Relaxed structures: NiAl(110) on N-ended TaN(11−21) (ε-TaN structure)

The metal film is strained to fit the substrate, and the learned potential PET-MAD placed it. DFT then relaxed the substrate's upper half and the film's two nearest planes, with the rest of the film rigid.

The substrate's slab alone (30 N and 30 Ta atoms), relaxed in r2SCAN+rVV10:
60
Lattice="-5.1009 5.886 0 -6.792 -5.886 0 0 0 27.1887" pbc="T T F"
Ta -5.856 -4.749 5.503
N -6.962 -2.939 5.5
Ta -7.205 -0.765 5.502
Ta -1.259 -0.765 5.502
N -8.841 0.586 5.503
N -2.894 0.586 5.503
Ta -5.01 1.137 5.503
N -6.117 2.947 5.5
N -5.188 -0.877 5.946
N -4.342 5.009 5.946
Ta -7.876 2.227 6.273
Ta -1.929 2.227 6.273
Ta -5.8 -2.434 7.27
Ta -9.503 -0.493 7.268
Ta -3.557 -0.493 7.268
Ta -4.955 3.452 7.27
N -5.583 -4.575 7.514
N -7.414 -1.012 7.514
N -1.468 -1.012 7.514
N -4.737 1.311 7.514
N -9.646 -2.589 7.776
N -3.699 -2.589 7.776
Ta -6.525 0.669 8.24
Ta -0.578 0.669 8.24
Ta -8.074 -2.119 9.216
Ta -9.493 1.805 9.216
Ta -3.546 1.805 9.216
Ta -7.229 3.767 9.216
N -5.99 -2.645 9.424
N -9.269 -0.333 9.424
N -3.323 -0.333 9.424
N -5.144 3.241 9.424
N -7.408 1.687 9.768
N -1.462 1.687 9.768
Ta -5.099 -0.981 10.168
Ta -4.261 4.909 10.224
Ta -6.645 -3.781 11.13
Ta -8.039 0.165 11.133
Ta -2.136 0.139 11.168
Ta -5.792 2.102 11.155
N -7.868 -1.952 11.319
N -9.676 1.587 11.369
N -3.694 1.642 11.379
N -7.05 3.887 11.365
N -5.962 0.041 11.655
N -0.076 0.057 11.773
Ta -9.591 -2.602 12.207
Ta -3.732 -2.63 12.239
Ta -10.24 0.324 13.037
Ta -4.4 0.348 13.043
Ta -5.751 4.259 13.033
Ta -6.684 -1.546 13.094
N -8.166 0.016 13.237
N -2.323 -0.001 13.322
N -5.601 2.154 13.297
Ta -7.736 -4.46 13.618
N -4.725 -1.534 13.608
N -3.802 4.315 13.561
Ta -7.406 1.661 13.937
N -7.918 -2.653 14.136

The substrate's slab alone (30 N and 30 Ta atoms), relaxed in r2SCAN+rVV10:
60
Lattice="-5.1009 5.886 0 -6.792 -5.886 0 0 0 27.1887" pbc="T T F"
Ta -5.856 -4.749 5.503
N -6.962 -2.939 5.5
Ta -7.205 -0.765 5.502
Ta -1.259 -0.765 5.502
N -8.841 0.586 5.503
N -2.894 0.586 5.503
Ta -5.01 1.137 5.503
N -6.117 2.947 5.5
N -5.188 -0.877 5.946
N -4.342 5.009 5.946
Ta -7.876 2.227 6.273
Ta -1.929 2.227 6.273
Ta -5.8 -2.434 7.27
Ta -9.503 -0.493 7.268
Ta -3.557 -0.493 7.268
Ta -4.955 3.452 7.27
N -5.583 -4.575 7.514
N -7.414 -1.012 7.514
N -1.468 -1.012 7.514
N -4.737 1.311 7.514
N -9.646 -2.589 7.776
N -3.699 -2.589 7.776
Ta -6.525 0.669 8.24
Ta -0.578 0.669 8.24
Ta -8.074 -2.119 9.216
Ta -9.493 1.805 9.216
Ta -3.546 1.805 9.216
Ta -7.229 3.767 9.216
N -5.99 -2.645 9.424
N -9.269 -0.333 9.424
N -3.323 -0.333 9.424
N -5.144 3.241 9.424
N -7.408 1.687 9.768
N -1.462 1.687 9.768
Ta -5.104 -0.985 10.219
Ta -4.258 4.901 10.219
Ta -6.626 -3.782 11.136
Ta -8.048 0.139 11.14
Ta -2.102 0.139 11.14
Ta -5.781 2.104 11.136
N -7.882 -1.973 11.34
N -7.036 3.914 11.34
N -9.664 1.567 11.388
N -3.717 1.567 11.388
N -6.844 -5.809 11.773
N -5.999 0.077 11.773
Ta -3.708 -2.653 12.162
Ta -2.862 3.233 12.162
Ta -6.687 -1.656 13.14
Ta -10.251 0.187 13.055
Ta -4.305 0.187 13.055
Ta -5.842 4.23 13.14
N -8.225 -0.054 13.3
N -2.279 -0.054 13.3
Ta -7.714 -4.471 13.618
N -4.691 -1.671 13.562
Ta -6.868 1.415 13.618
N -3.846 4.215 13.562
N -7.731 -2.727 14.329
N -6.886 3.159 14.329

The strained film alone (24 Al and 24 Ni atoms), relaxed in r2SCAN+rVV10:
48
Lattice="-5.1009 5.886 0 -6.792 -5.886 0 0 0 27.1887" pbc="T T F"
Al -6.791 -3.337 16.433
Al -4.527 -1.375 16.433
Al -9.341 -0.394 16.433
Al -2.263 0.587 16.433
Al -7.077 1.568 16.433
Al -4.813 3.53 16.433
Ni -9.198 -2.847 16.665
Ni -6.934 -0.884 16.665
Ni -11.749 0.097 16.665
Ni -4.67 1.078 16.665
Ni -9.485 2.059 16.665
Ni -7.221 4.021 16.665
Al -8.066 -1.866 18.515
Al -5.802 0.096 18.515
Al -10.617 1.077 18.515
Al -3.538 2.058 18.515
Al -8.353 3.039 18.515
Al -6.089 5.001 18.515
Ni -7.923 -4.318 18.55
Ni -5.659 -2.356 18.55
Ni -10.473 -1.375 18.55
Ni -3.395 -0.394 18.55
Ni -8.209 0.587 18.55
Ni -5.945 2.549 18.55
Al -6.791 -3.337 20.503
Ni -9.198 -2.847 20.503
Al -4.527 -1.375 20.503
Ni -6.934 -0.885 20.503
Al -9.341 -0.394 20.503
Ni -11.748 0.096 20.503
Al -2.263 0.587 20.503
Ni -4.67 1.077 20.503
Al -7.077 1.568 20.503
Ni -9.485 2.058 20.503
Al -4.813 3.53 20.503
Ni -7.221 4.02 20.503
Ni -7.923 -4.318 22.523
Ni -5.659 -2.356 22.523
Al -8.066 -1.866 22.523
Ni -10.473 -1.375 22.523
Ni -3.395 -0.394 22.523
Al -5.802 0.096 22.523
Ni -8.209 0.587 22.523
Al -10.617 1.077 22.523
Al -3.538 2.058 22.523
Ni -5.945 2.549 22.523
Al -8.353 3.039 22.523
Al -6.088 5.001 22.523
